Relaxed surfaces of NbPO5 (Pnma)

Miller indices refer to the conventional cell with roughly a = 7.7 Å, b = 6.5 Å, c = 7.3 Å. A slab's termination, or an adsorbate's site, needn't be the most stable one. Unless it was free, the lattice is the bulk crystal's, which may come from another functional.

A (101) slab (8 Nb, 40 O and 8 P atoms), relaxed in r2SCAN:
56
Lattice="6.466 0 0 0 10.6472 0 0 0 26.0172" pbc="T T F"
O 4.849 1.77 6.632
Nb 4.849 1.866 8.317
O 0.361 2.276 8.422
O 2.872 2.276 8.422
O 1.616 9.612 8.722
O 1.616 4.37 8.911
O 4.849 0.161 9.15
P 1.616 2.827 9.07
O 3.592 6.063 9.701
O 6.107 6.063 9.701
Nb 1.616 5.941 10.093
O 4.849 8.194 10.062
O 4.849 3.08 10.155
P 1.616 9.363 10.162
P 4.849 6.691 10.311
O 1.616 7.813 10.542
O 1.616 2.49 10.582
O 0.356 9.913 10.921
O 2.877 9.913 10.921
Nb 4.849 10.034 10.867
P 4.849 2.684 11.611
O 1.616 5.111 11.623
O 4.849 1.133 11.759
O 4.849 6.427 11.836
O 3.603 3.214 12.343
O 6.096 3.214 12.343
Nb 1.616 3.069 12.484
O 4.849 9.03 12.693
O 1.616 1.488 13.324
Nb 4.849 7.449 13.533
O 0.37 7.304 13.674
O 2.863 7.304 13.674
O 1.616 4.091 14.182
O 1.616 9.385 14.258
O 4.849 5.407 14.394
P 1.616 7.834 14.406
Nb 1.616 0.484 15.15
O 3.589 0.605 15.096
O 6.11 0.605 15.096
O 4.849 8.028 15.435
O 4.849 2.705 15.475
P 1.616 3.827 15.707
P 4.849 1.155 15.856
Nb 4.849 4.577 15.924
O 1.616 7.438 15.863
O 1.616 2.324 15.956
O 0.359 4.455 16.316
O 2.874 4.455 16.316
P 4.849 7.692 16.947
O 1.616 10.357 16.868
O 4.849 6.148 17.106
O 4.849 0.906 17.295
O 3.594 8.242 17.596
O 6.105 8.242 17.596
Nb 1.616 8.652 17.7
O 1.616 8.748 19.385

A (011) slab (12 Nb, 60 O and 12 P atoms), relaxed in r2SCAN:
84
Lattice="7.5515 0 0 0 9.9069 0 0 0 31.2395" pbc="T T F"
O 0.856 0.634 7.359
O 2.92 5.587 7.359
P 0.92 0.778 8.795
P 2.855 5.732 8.795
O 0.946 2.24 9.359
O 2.83 7.193 9.359
O 2.172 0.097 9.495
O 1.604 5.05 9.495
O 7.231 0.157 9.589
O 4.097 5.111 9.589
O 6.532 3.998 10.348
O 4.796 8.951 10.348
Nb 1.138 3.618 10.673
Nb 2.638 8.571 10.673
Nb 4.841 3.974 10.93
Nb 6.486 8.927 10.93
O 2.896 3.242 11.015
O 0.88 8.195 11.015
O 0.293 2.307 12.057
O 5.298 2.367 12.064
O 3.482 7.261 12.057
O 6.03 7.32 12.064
O 2.859 0.013 12.218
O 0.917 4.966 12.218
O 6.507 0.227 12.386
O 4.821 5.18 12.386
P 6.572 1.759 12.671
P 4.755 6.713 12.671
P 2.854 0.187 13.726
P 0.922 5.14 13.726
O 2.788 1.669 14.108
O 0.988 6.623 14.108
O 6.568 1.88 14.181
O 4.76 6.833 14.181
O 2.171 4.434 14.302
O 1.604 9.388 14.302
O 7.202 4.552 14.361
O 4.125 9.506 14.361
O 4.677 3.546 15.26
O 6.65 8.5 15.26
Nb 2.607 2.999 15.583
Nb 1.169 7.952 15.583
Nb 6.383 3.242 15.656
Nb 4.945 8.195 15.656
O 0.901 2.694 15.98
O 2.874 7.647 15.98
O 3.427 1.688 16.878
O 5.947 1.806 16.937
O 0.349 6.642 16.878
O 5.38 6.76 16.937
O 2.792 4.361 17.059
O 6.564 4.571 17.131
O 0.984 9.314 17.059
O 4.763 9.524 17.131
P 4.698 1.1 17.513
P 6.629 6.054 17.513
P 2.797 4.481 18.568
P 0.979 9.435 18.568
O 1.045 1.06 18.854
O 2.731 6.014 18.854
O 4.693 1.274 19.022
O 6.635 6.228 19.022
O 1.522 3.873 19.175
O 4.069 3.933 19.183
O 2.254 8.827 19.175
O 7.258 8.887 19.183
O 6.672 2.999 20.224
O 4.655 7.952 20.224
Nb 1.065 2.267 20.309
Nb 2.71 7.22 20.309
Nb 4.913 2.623 20.566
Nb 6.414 7.576 20.566
O 2.756 2.243 20.891
O 1.02 7.196 20.891
O 0.321 1.13 21.651
O 5.38 1.19 21.745
O 3.455 6.083 21.651
O 5.947 6.144 21.745
O 4.722 4.001 21.881
O 6.605 8.954 21.881
P 6.631 0.509 22.444
P 4.696 5.462 22.444
O 6.696 0.653 23.881
O 4.632 5.607 23.881
